Relaxed structures from a DFT study of star-C4 adsorbed on Si-terminated IrSi(011) (axes b < a < c)

They can include metastable forms and reference structures, such as a clean host or a free molecule. Learned potentials proposed many of the starting structures, and made any amorphous part.

A slab (C4Ir48Si48), relaxed in rev-vdW-DF2 with the first 48 atoms held:
100
Lattice="13.176 0 0 -5.5698 11.9409 0 0 0 22.5" pbc="T T F"
Si 6.923 2.416 6
Si -0.296 2.818 6
Si 2.237 5.401 6
Si 8.194 5.803 6
Si -2.449 8.386 6
Si 3.507 8.788 6
Si 6.04 11.371 6
Si -1.179 11.774 6
Ir 0.398 0.6 6.788
Ir 4.62 2.107 6.788
Ir 8.888 3.585 6.788
Ir -0.066 5.092 6.788
Ir 4.201 6.571 6.788
Ir 8.423 8.078 6.788
Ir -0.485 9.556 6.788
Ir 3.737 11.063 6.788
Ir 6.696 0.194 7.05
Ir 10.963 1.672 7.05
Ir 2.009 3.179 7.05
Ir 6.277 4.657 7.05
Ir -2.677 6.164 7.05
Ir 1.59 7.643 7.05
Ir 5.812 9.15 7.05
Ir -3.096 10.628 7.05
Si 2.703 0.961 7.837
Si 8.66 1.364 7.837
Si 11.193 3.947 7.837
Si 3.973 4.349 7.837
Si 6.506 6.932 7.837
Si -0.713 7.334 7.837
Si 1.82 9.917 7.837
Si 7.777 10.319 7.837
Si 12.434 0.724 8.916
Si 5.215 1.126 8.916
Si 7.747 3.709 8.916
Si 0.528 4.111 8.916
Si 3.061 6.694 8.916
Si 9.018 7.096 8.916
Si -1.625 9.68 8.916
Si 4.331 10.082 8.916
Ir 10.131 0.415 9.704
Ir 1.222 1.894 9.704
Ir 5.444 3.401 9.704
Ir 9.712 4.879 9.704
Ir 0.758 6.386 9.704
Ir 5.025 7.864 9.704
Ir -3.929 9.371 9.704
Ir 0.339 10.849 9.704
Ir 7.517 1.497 9.914
Ir 2.849 4.494 9.933
Ir 7.113 5.955 9.924
Ir -1.853 7.472 9.899
Ir 6.639 10.456 9.923
Ir -2.257 11.921 9.913
Ir -1.363 3.01 9.979
Ir 2.405 8.931 9.983
Si 3.554 2.25 10.709
Si 9.494 2.646 10.741
Si -1.201 5.29 10.742
Si 4.845 5.633 10.72
Si 7.317 8.239 10.727
Si 0.108 8.616 10.738
Si 2.619 11.236 10.734
Si -4.544 11.584 10.724
Si 1.339 5.433 11.738
Si 3.891 8.063 11.849
Si 0.046 1.999 11.851
Si 6.077 2.455 11.882
Si 8.531 5.053 11.885
Si -3.238 8.388 11.87
Si -0.781 11.032 11.883
Si 5.219 11.39 11.884
Ir 2.076 3.143 12.486
Ir 6.813 0.247 12.584
Ir 10.92 1.776 12.597
Ir 6.179 4.758 12.615
Ir -2.537 6.167 12.57
Ir 5.929 9.162 12.581
Ir -3.09 10.712 12.558
Ir 4.16 1.297 12.776
Ir 8.322 2.834 12.785
Ir -0.509 4.138 12.782
Ir 7.969 7.242 12.758
Ir 1.627 7.675 12.8
Ir -0.981 8.79 12.815
Ir 3.263 10.234 12.765
Ir 7.471 11.741 12.776
Ir 3.621 5.792 12.862
Si 9.063 0.569 13.415
Si 1.854 0.941 13.418
Si 10.303 3.983 13.445
Si 5.646 6.959 13.443
Si 8.207 9.504 13.409
Si 0.951 9.986 13.461
Si -0.471 6.606 13.665
Si 4.412 3.49 13.754
C 2.72 4.157 14.177
C 2.185 6.389 14.186
C 0.337 5.086 14.376
C 1.717 5.128 14.665

A slab (C4Ir48Si48), relaxed in rev-vdW-DF2 with the first 48 atoms held:
100
Lattice="13.176 0 0 -5.5698 11.9409 0 0 0 22.5" pbc="T T F"
Si 6.923 2.416 6
Si -0.296 2.818 6
Si 2.237 5.401 6
Si 8.194 5.803 6
Si -2.449 8.386 6
Si 3.507 8.788 6
Si 6.04 11.371 6
Si -1.179 11.774 6
Ir 0.398 0.6 6.788
Ir 4.62 2.107 6.788
Ir 8.888 3.585 6.788
Ir -0.066 5.092 6.788
Ir 4.201 6.571 6.788
Ir 8.423 8.078 6.788
Ir -0.485 9.556 6.788
Ir 3.737 11.063 6.788
Ir 6.696 0.194 7.05
Ir 10.963 1.672 7.05
Ir 2.009 3.179 7.05
Ir 6.277 4.657 7.05
Ir -2.677 6.164 7.05
Ir 1.59 7.643 7.05
Ir 5.812 9.15 7.05
Ir -3.096 10.628 7.05
Si 2.703 0.961 7.837
Si 8.66 1.364 7.837
Si 11.193 3.947 7.837
Si 3.973 4.349 7.837
Si 6.506 6.932 7.837
Si -0.713 7.334 7.837
Si 1.82 9.917 7.837
Si 7.777 10.319 7.837
Si 12.434 0.724 8.916
Si 5.215 1.126 8.916
Si 7.747 3.709 8.916
Si 0.528 4.111 8.916
Si 3.061 6.694 8.916
Si 9.018 7.096 8.916
Si -1.625 9.68 8.916
Si 4.331 10.082 8.916
Ir 10.131 0.415 9.704
Ir 1.222 1.894 9.704
Ir 5.444 3.401 9.704
Ir 9.712 4.879 9.704
Ir 0.758 6.386 9.704
Ir 5.025 7.864 9.704
Ir -3.929 9.371 9.704
Ir 0.339 10.849 9.704
Ir 7.519 1.507 9.912
Ir 2.84 4.492 9.921
Ir 7.116 5.966 9.923
Ir -1.853 7.471 9.92
Ir -2.236 11.939 9.915
Ir 11.779 2.958 9.985
Ir 2.441 8.99 9.972
Ir 6.644 10.469 9.992
Si 3.521 2.276 10.732
Si -1.187 5.268 10.732
Si 4.831 5.623 10.733
Si 7.342 8.234 10.748
Si 0.134 8.614 10.748
Si 2.601 11.277 10.742
Si -4.476 11.583 10.677
Si 9.507 2.629 10.779
Si 3.881 8.025 11.84
Si 5.155 11.532 11.784
Si 0.062 2.095 11.879
Si 6.149 2.436 11.885
Si 8.581 5.093 11.898
Si 1.413 5.44 11.884
Si -3.285 8.433 11.882
Si -0.78 11.043 11.888
Ir 6.832 0.208 12.642
Ir 2.132 3.214 12.555
Ir 6.288 4.783 12.571
Ir -2.576 6.225 12.59
Ir 1.574 7.754 12.615
Ir -3.11 10.733 12.573
Ir 5.864 9.242 12.749
Ir 7.477 11.765 12.677
Ir 4.181 1.299 12.774
Ir 8.392 2.806 12.826
Ir -0.554 4.277 12.769
Ir 3.675 5.811 12.783
Ir 7.953 7.342 12.831
Ir -1.033 8.794 12.789
Ir 3.273 10.187 12.833
Ir 11.058 1.729 12.952
Si 1.844 0.984 13.383
Si 4.397 3.566 13.397
Si -0.301 6.548 13.418
Si 5.647 6.954 13.434
Si 10.316 4.017 13.471
Si 0.924 9.943 13.47
Si 8.916 0.63 13.739
Si 8.319 9.554 13.76
C 4.676 10.163 14.204
C 6.869 10.587 14.285
C 10.614 0.482 14.496
C 5.577 11.126 14.733
